Relaxed structures: amorphous Al39Si33Hf28 oxide

A learned potential made each cell by melting and quenching, and DFT then relaxed it at 0 K.

A cell of the glass, with its volume free (Al14Hf10O65Si12), relaxed in r2SCAN+rVV10:
101
Lattice="11.1124 0 0 0 11.1124 0 0 0 11.1124" pbc="T T T"
O 4.367 3.642 0.001
Hf 0.499 10.306 0.012
Al 0.54 4.83 0.24
O 10.4 6.074 0.164
O 8.179 7.176 0.216
Si 3.517 4.99 0.284
O 8.326 4.476 0.664
O 5.634 8.824 1.088
Hf 9.921 7.883 1.223
O 2.004 2.112 1.299
O 0.766 8.624 1.331
Al 5.009 10.408 1.34
Hf 0.058 2.177 1.441
O 6.714 2.608 1.526
O 3.211 10.243 1.831
O 0.536 0.15 1.858
O 4.628 1.239 1.912
O 3.197 5.012 1.94
Si 7.939 3.633 1.979
O 0.641 4.297 1.973
O 9.46 9.704 1.961
Al 2.905 0.871 2.081
O 6.622 10.92 2.29
O 9.204 2.636 2.39
Al 2.09 9.049 2.5
Al 6.152 1.435 2.718
Si 1.944 4.68 2.912
O 9.496 7.153 2.934
Al 8.07 10.272 3.002
O 7.344 4.557 3.097
Al 10.709 10.471 3.098
O 3.138 7.924 3.259
O 9.314 0.279 3.734
O 0.181 2.067 3.689
O 2.58 0.86 3.812
O 1.532 5.977 3.81
O 1.036 9.735 3.877
O 2.306 3.508 4.068
O 7.874 8.97 4.066
Al 9.543 2.022 4.237
O 6.695 1.625 4.325
Si 8.701 7.621 4.316
Si 1.653 2.038 4.38
Si 2.711 6.937 4.437
Al 7.562 4.82 4.824
O 8.916 3.584 4.879
O 7.763 6.51 4.9
O 3.737 5.933 5.151
O 5.972 3.959 5.331
O 9.96 7.961 5.327
O 2.226 8.002 5.627
Si 6.302 2.383 5.676
Hf 2.105 10.327 5.652
O 4.015 10.702 5.817
O 1.518 1.436 5.92
O 9.858 1.572 6.027
O 4.836 1.993 6.305
Hf 4.133 4.395 6.306
O 11.04 10.075 6.495
Si 10.418 8.519 6.74
O 7.424 2.276 6.803
Hf 9.313 3.465 6.875
O 7.843 4.873 6.865
Si 4.689 0.456 7.03
O 0.067 3.875 7.127
Al 10.465 0.473 7.217
Al 1.291 2.667 7.286
O 2.761 3.496 7.255
Si 2.04 7.939 7.31
O 0.454 7.622 7.445
O 6.177 0.083 7.53
O 2.298 9.527 7.496
O 9.211 8.554 7.817
O 4.917 5.259 7.851
O 2.953 6.929 8.079
O 3.749 0.492 8.322
O 0.435 1.454 8.313
O 9.257 11.024 8.445
Hf 6.815 4.838 8.538
Hf 7.461 1.196 8.642
O 9.093 2.515 8.71
Al 4.402 6.777 9.047
Si 9.034 9.508 9.108
O 6.275 2.947 9.19
O 6.268 6.651 9.259
O 8.603 5.296 9.375
O 4.615 8.693 9.429
Al 3.741 10.3 9.532
Al 10.522 2.136 9.624
O 7.567 9.504 9.71
O 2.112 10.247 10.191
O 10.136 9.16 10.285
O 7.19 1.016 10.532
Hf 6.318 8.216 10.528
O 2.063 5.028 10.687
O 4.694 0.077 10.817
O 10.91 3.364 10.804
O 4.268 6.282 10.769
O 10.592 0.935 10.89
Si 8.811 5.71 10.878
Hf 5.516 2.027 10.951

A cell of the glass, with its volume free (Al14Hf10O65Si12), relaxed in r2SCAN+rVV10:
101
Lattice="10.7867 0 0 0 10.7867 0 0 0 10.7867" pbc="T T T"
Hf 3.478 6.226 0.206
Al 9.043 8.748 0.19
O 5.362 0.6 0.295
O 5.811 5.968 0.458
Si 0.149 0.54 0.71
O 9.142 3.397 0.713
Hf 4.624 9.608 0.686
Al 5.951 4.152 0.779
O 1.443 10.402 0.794
O 9.625 10.315 0.986
O 4.226 4.131 1.184
O 3.228 8.069 1.226
O 6.61 2.474 1.284
O 8.829 7.552 1.449
O 6.115 8.7 1.704
Hf 7.012 6.78 1.842
O 0.105 1.425 2.112
Al 8.163 2.93 2.068
O 7.1 4.654 2.158
O 3.743 10.272 2.341
O 2.269 2.965 2.438
O 2.806 5.572 2.512
Hf 1.891 9.304 2.467
Si 3.478 4.041 2.624
O 0.929 7.426 2.712
Al 9.266 10.536 2.77
O 8.34 1.248 2.95
Si 1.277 1.923 3.162
O 10.696 9.632 3.241
O 5.938 0.257 3.359
O 9.11 3.708 3.481
Si 1.677 6.207 3.5
Hf 9.68 7.745 3.488
Al 6.329 9.197 3.45
O 8.156 9.277 3.451
O 8.279 6.277 3.634
O 5.955 7.178 3.572
O 2.061 0.649 3.708
O 0.509 5.13 3.723
Al 7.623 4.591 3.891
Si 7.045 1.28 4.017
O 4.285 3.892 3.971
O 6.742 2.876 4.096
Hf 3.962 0.099 4.28
O 0.515 2.613 4.405
Si 10.425 3.963 4.411
O 2.557 9.18 4.567
O 5.036 9.188 4.744
O 2.385 6.736 4.862
Si 6.304 6.638 5.078
O 6.581 5.037 5.213
O 10.473 7.409 5.206
Al 3.789 7.956 5.27
O 7.393 0.663 5.437
O 4.707 1.613 5.412
Al 5.301 3.439 5.421
O 7.256 7.763 5.74
O 4.873 6.661 5.843
O 9.949 4.359 5.884
Hf 1.204 8.151 6.169
O 4.24 4.214 6.801
O 0.094 9.724 6.802
Hf 6.027 0.84 6.919
O 6.44 2.843 6.901
O 3.159 8.14 6.956
O 10.424 1.692 7.237
Si 7.282 8.361 7.273
O 4.341 10.462 7.302
O 7.313 9.986 7.459
Hf 10.595 3.691 7.632
O 1.77 3.651 7.652
Si 0.108 0.29 7.781
Hf 4.889 6.012 7.903
O 0.675 7.431 7.938
O 8.631 7.802 7.87
O 5.81 7.999 7.885
Si 3.328 3.602 8.058
O 6.631 5.312 8.18
Al 10.088 8.599 8.291
Al 4.211 8.796 8.264
O 1.574 0.279 8.412
Al 7.036 3.637 8.357
O 3.792 2.118 8.496
Al 3.276 0.463 8.553
O 8.753 3.079 8.795
O 9.698 10.383 8.769
O 6.506 1.005 8.9
O 10.406 5.076 8.963
Al 7.876 10.586 9.116
O 3.741 4.775 9.157
O 4.07 7.295 9.388
Al 0.387 6.514 9.498
O 3.756 9.88 9.617
O 6.225 3.269 9.93
O 10.288 8.019 9.998
Si 9.206 2.439 10.243
O 7.612 9.26 10.181
O 10.642 1.612 10.289
O 8.112 1.216 10.49
Si 6.429 1.677 10.552
O 1.637 6.123 10.603

A cell of the glass, with its volume free (Al14Hf10O65Si12), relaxed in r2SCAN+rVV10:
101
Lattice="10.6908 0 0 0 10.6908 0 0 0 10.6908" pbc="T T T"
O 2.006 4.821 0.142
O 2.825 2.133 0.336
O 6.864 4.202 0.285
O 10.078 4.041 0.369
O 8.715 6.331 0.66
O 1.183 9.707 0.69
O 8.077 10.433 0.707
O 6.873 7.878 0.933
O 2.588 7.015 0.972
Al 10.154 2.156 1.087
Al 8.479 4.526 1.087
Si 3.358 5.429 1.064
Si 0.769 4.425 1.155
Hf 4.875 7.951 1.317
Al 6.61 2.497 1.389
O 8.435 2.688 1.521
O 0.93 2.958 1.889
O 10.029 0.656 2.017
O 3.423 4.085 2.045
Al 1.232 7.237 2.141
Al 2.662 2.127 2.193
O 0.565 5.624 2.204
O 4.557 6.147 2.231
O 4.912 9.641 2.175
O 4.357 1.594 2.305
O 10.517 8.25 2.255
O 6.693 0.98 2.434
Al 0.547 10.086 2.35
Al 8.34 0.257 2.484
Hf 8.57 7.426 2.551
O 1.929 0.495 2.739
O 6.032 3.636 2.701
O 8.171 5.116 2.845
Si 5.216 0.396 2.876
O 8.404 9.302 3.173
Al 4.563 4.718 3.317
O 2.38 7.645 3.383
O 6.826 7.248 3.7
Si 7.137 4.221 3.776
O 2.579 2.426 4.143
O 0.34 9.997 4.227
O 8.552 0.755 4.293
O 3.095 5.21 4.401
O 5.204 0.108 4.452
O 5.824 4.85 4.696
Si 2.574 6.775 4.702
O 9.122 7.332 4.745
Hf 1.82 0.596 4.817
O 7.81 3.335 4.895
Al 2.257 3.785 5.148
Hf 9.314 9.684 5.145
Si 7.448 7.442 5.161
O 1.22 6.712 5.522
O 0.61 3.908 5.567
O 3.817 7.395 5.588
O 2.801 9.812 5.593
Al 8.336 1.821 5.678
O 7.293 9.001 5.675
Al 6.121 10.333 5.8
Al 10.304 6.787 6.121
O 7.293 6.373 6.315
Al 6.274 5.003 6.446
Si 3.602 8.746 6.423
O 6.73 1.178 6.478
O 9.132 0.335 6.615
O 0.997 1.084 6.575
O 3.22 3.624 6.602
O 9.305 2.825 6.91
O 9.992 8.356 6.865
O 4.979 9.533 6.926
Si 10.55 3.948 6.986
O 9.995 5.444 7.192
O 4.933 5.586 7.445
Si 3.572 4.729 7.686
O 6.615 3.793 7.798
O 3.047 8.505 7.946
Hf 10.258 1.282 7.971
O 2.427 5.74 8.116
O 0.707 3.165 8.223
Hf 6.316 1.881 8.281
O 4.376 1.335 8.396
Al 10.107 8.463 8.617
Hf 4.274 10.018 8.876
O 10.656 10.11 8.91
O 8.22 1.204 9.013
O 4.039 3.806 9.001
Hf 2.597 2.312 9.222
O 6.26 10.274 9.221
O 2.374 0.179 9.278
O 6.864 6.542 9.321
O 0.682 7.554 9.386
Hf 5.832 4.937 9.485
Hf 2.512 7.16 9.479
O 8.669 8.36 9.554
Si 0.97 10.6 10.115
Si 7.359 0.367 10.174
O 0.294 1.438 10.217
O 4.089 8.588 10.27
Si 7.812 7.316 10.361
O 6.321 1.681 10.504
O 4.339 5.893 10.473

A cell of the glass, with its volume free (Al14Hf10O65Si12), relaxed in r2SCAN+rVV10:
101
Lattice="10.8689 0 0 0 10.8689 0 0 0 10.8689" pbc="T T T"
Al 2.694 7.597 0.06
Al 0.132 0.9 0.217
O 6.778 3.859 0.239
Al 2.625 4.829 0.206
Al 2.384 10.345 0.269
O 9.326 4.476 0.429
Al 7.674 5.398 0.495
O 6.316 6.609 0.608
O 0.509 7.495 0.581
O 0.969 4.525 0.689
O 6.225 0.858 0.954
Hf 10.116 8.976 1.168
O 3.23 6.035 1.349
O 3.118 8.992 1.345
O 0.863 10.379 1.255
O 8.313 8.353 1.416
O 0.537 1.881 1.717
Hf 6.225 2.458 2.143
Al 0.738 3.56 2.132
O 7.917 5.64 2.257
O 4.975 3.929 2.477
Al 4.205 5.452 2.749
Hf 7.023 7.616 2.697
O 7.994 3.045 2.754
Si 3.27 9.462 2.934
O 10.277 4.272 3.035
O 2.606 0.075 3.104
Si 8.646 4.455 3.093
O 10.113 9.689 3.072
Hf 0.644 0.441 3.219
O 2.151 3.707 3.151
O 4.872 9.572 3.193
O 5.308 6.695 3.503
O 6.06 1.125 3.62
O 2.452 8.478 3.927
O 7.221 9.451 3.882
O 8.317 7.209 4.119
Si 5.934 10.483 4.106
O 10.769 1.991 4.387
O 3.475 5.412 4.507
Si 2.361 4.174 4.69
O 8.678 4.712 4.727
Al 10.362 3.703 4.866
Hf 9.113 9.068 4.903
O 0.55 10.492 5.102
O 0.93 4.609 5.3
Al 4.698 6.564 5.269
Al 1.594 9.096 5.319
Al 8.064 6.199 5.623
O 2.991 3.029 5.704
O 5.426 10.544 5.656
O 0.101 8.07 5.785
O 8.799 10.738 5.77
O 6.278 5.914 6.047
O 4.734 8.109 6.046
Hf 10.341 1.007 6.301
O 2.848 9.871 6.324
O 9.783 3.012 6.435
O 8.324 7.856 6.413
Si 4.473 9.596 6.565
O 1.354 1.421 7.073
Si 2.384 2.683 7.19
O 8.584 5.533 7.238
O 4.151 5.851 7.243
O 1.933 7.126 7.252
Si 0.546 7.894 7.39
Si 5.705 5.676 7.598
Al 9.272 4.036 7.696
O 0.711 9.459 7.776
O 2.098 4.082 7.912
Al 2.584 5.75 8.065
O 4.451 10.081 8.145
O 9.869 0.74 8.216
O 3.308 1.809 8.28
O 5.953 4.286 8.264
Hf 2.3 10.532 8.33
Hf 8.436 7.371 8.367
O 10.51 7.073 8.479
O 6.343 6.84 8.678
O 8.681 9.221 8.708
O 8.257 3.267 8.965
O 10.446 4.204 9.06
Si 8.968 10.729 9.187
O 7.534 0.549 9.363
O 5.413 1.999 9.51
Al 6.569 3.271 9.492
Si 3.82 2.044 9.817
O 2.009 6.002 9.803
O 2.349 9.097 9.874
O 1.454 0.666 9.96
O 4.151 7.144 10.005
Si 9.449 3.372 10.12
O 8.695 6.455 10.199
Si 5.688 7.402 10.196
Hf 5.852 10.858 10.154
Hf 10.732 5.899 10.366
O 6.131 8.921 10.354
O 3.773 0.572 10.611
O 3.371 3.357 10.576
O 9.764 10.405 10.635
O 9.741 1.965 10.652

A cell of the glass, with its volume free (Al14Hf10O63Si11), relaxed in r2SCAN+rVV10:
98
Lattice="10.534 0 0 0 10.534 0 0 0 10.534" pbc="T T T"
O 1.114 6.287 0.114
O 0.234 0.812 0.212
O 2.526 10.19 0.155
Si 7.049 6.43 0.312
O 8.544 7.242 0.305
O 4.858 0.751 0.615
Si 0.961 4.805 0.72
O 7.24 10.077 0.782
Al 10.253 7.001 0.902
O 10.39 8.836 0.895
O 7.116 5.035 1.162
Si 6.285 0.655 1.439
O 4.144 8.459 1.402
Al 7.955 8.651 1.416
Si 3.696 4.108 1.527
O 10.023 5.068 1.481
O 10.216 2.651 1.554
Hf 8.305 3.554 1.607
O 7.068 2.027 1.68
O 2.051 4.327 1.83
O 6.701 7.375 1.8
Si 0.414 1.259 1.855
Hf 3.459 10.134 2.031
O 1.988 1.373 2.228
O 4.334 5.437 2.239
O 4.053 2.873 2.512
O 0.119 7.12 2.661
Al 0.007 8.996 2.719
O 1.852 9.124 2.738
O 5.593 0.101 2.867
O 10.201 0.346 2.947
O 8.709 8.807 2.964
O 8.639 4.039 3.548
Al 6.809 7.069 3.518
Hf 10.272 5.475 3.782
Hf 2.54 2.658 3.887
Si 4.357 5.62 3.862
O 5.988 5.606 4.212
O 8.389 6.64 4.184
O 3.787 7.069 4.237
O 1.07 3.959 4.313
O 3.821 9.736 4.264
Si 5.451 9.851 4.337
O 6.293 8.491 4.375
Hf 2.212 8.22 4.535
O 0.173 8.997 4.551
O 3.486 4.531 4.699
O 1.426 1.174 4.811
Al 8.981 8.357 4.789
O 1.244 6.435 4.909
Al 10.31 0.318 4.952
Hf 7.584 4.494 5.186
O 8.54 10.059 5.316
O 6.352 3.059 5.546
O 6.01 0.213 5.603
O 3.435 2.112 5.715
Al 1.958 4.987 5.714
O 9.848 1.954 5.782
O 9.583 5.128 5.761
O 9.348 7.731 6.421
Si 7.403 10.342 6.462
O 0.381 10.376 6.649
O 2.38 8.44 6.709
Hf 1.566 1.772 6.794
O 7.41 5.87 6.758
Hf 5.017 2.438 6.854
Si 9.106 6.248 6.886
O 1.583 3.77 7.008
O 2.742 5.815 7.102
Si 9.103 2.116 7.198
O 7.954 1.01 7.376
O 8.288 3.51 7.401
O 5.162 7.176 7.429
O 7.104 9.141 7.471
Si 1.374 9.484 7.517
Al 3.392 7.28 7.722
O 4.907 4.301 7.754
Al 5.999 5.678 7.843
O 2.384 0.182 7.93
O 5.392 1 8.149
O 10.348 1.981 8.288
O 3.189 2.399 8.4
O 9.559 5.778 8.35
Al 5.891 8.474 8.416
Hf 2.905 4.422 8.668
Al 8.469 4.515 8.847
O 0.791 8.848 8.847
O 4.336 9.091 9.014
Hf 3.875 0.637 9.321
O 7.027 5.475 9.308
O 3.436 6.6 9.378
Al 10.374 2.448 10.018
O 1.089 3.755 9.984
O 6.027 7.529 9.998
O 8.846 3.363 10.094
Al 0.878 9.715 10.331
Al 4.241 7.808 10.373
O 3.864 4.072 10.479

A cell of the glass, with its volume free (Al14Hf10O65Si12), relaxed in r2SCAN+rVV10:
101
Lattice="10.4938 0 0 0 10.4938 0 0 0 10.4938" pbc="T T T"
Si 4.219 2.061 0.136
Al 8.791 0.502 0.212
Al 7.407 2.767 0.393
O 8.178 5.954 0.522
Si 3.924 5.097 0.624
O 5.53 5.436 0.671
O 10.214 10.257 0.696
O 5.566 10.125 0.868
O 0.974 7.788 1.119
O 7.814 1.296 1.43
O 0.598 5.302 1.436
O 4 1.664 1.63
Si 0.72 9.383 1.558
O 2.037 10.217 1.844
O 7.031 3.584 1.895
O 1.537 2.8 2.06
O 3.324 5.124 2.105
Al 2.423 1.337 2.283
O 9.554 3.25 2.282
Hf 7.318 5.514 2.289
O 7.451 9.066 2.323
Si 0.494 3.945 2.372
Si 6.032 9.845 2.411
O 9.229 6.647 2.923
Hf 0.959 6.802 2.984
O 0.028 8.905 2.984
O 4.908 8.878 3.108
Hf 8.132 2.284 3.243
O 6.122 0.67 3.372
Al 8.816 9.212 3.385
O 5.75 5.832 3.457
O 8.958 0.443 3.831
O 0.579 4.812 3.819
Al 4.013 5.249 3.777
O 3.106 6.955 3.848
O 2.682 1.43 4.027
O 4.93 3.457 3.964
O 8.039 4.634 4.062
Si 4.008 8.278 4.291
Si 3.678 2.641 4.594
O 2.679 3.922 4.708
Hf 9.072 6.406 4.918
O 0.587 7.257 4.929
O 8.379 8.417 4.883
O 2.914 9.3 4.881
Al 5.929 0.965 5.084
O 7.077 2.343 5.131
O 9.752 2.473 5.185
Hf 6.376 4.606 5.273
Al 9.802 0.67 5.378
O 4.509 5.334 5.625
O 5.014 7.909 5.579
O 0.789 10.319 5.561
Al 2.529 0.503 5.695
O 4.348 1.538 5.667
Hf 0.878 3.8 5.759
O 7.208 6.472 5.767
Al 6.86 8.296 5.881
O 6.387 10.087 6.022
O 9.952 5.222 6.304
Hf 1.372 8.512 6.332
O 1.947 2.09 6.523
Al 8.282 2.403 6.586
Al 4.408 6.636 6.75
O 8.737 0.626 6.765
O 7.559 4.087 6.884
O 10.151 8.264 7.237
O 2.673 10.056 7.246
O 1.837 4.495 7.377
O 2.859 7.237 7.402
O 7.6 8.662 7.562
Al 7.226 10.47 7.62
O 9.68 3.019 7.651
Al 9.003 4.803 7.741
O 6.88 1.779 7.758
O 4.723 3.357 7.906
O 5.461 6.327 8.048
Hf 2.689 2.989 8.194
Si 8.928 7.971 8.235
O 8.428 6.383 8.316
Si 6.091 2.924 8.579
O 5.356 9.927 8.662
Al 3.566 10.05 8.732
O 0.998 6.762 9.078
Si 2.533 7.197 9.093
Si 10.159 3.019 9.228
O 3.473 1.209 9.448
O 1.148 2.53 9.433
O 7.094 3.96 9.398
O 9.878 4.614 9.418
Hf 6.619 6.143 9.58
O 2.94 8.673 9.585
O 7.605 10.347 9.552
O 9.306 8.215 9.766
O 9.007 2.174 10.027
O 3.301 6.089 9.999
Si 6.212 9.534 9.999
O 5.804 2.132 10.109
O 6.432 7.982 10.182
O 3.669 3.609 10.365
Hf 10.122 6.466 10.467
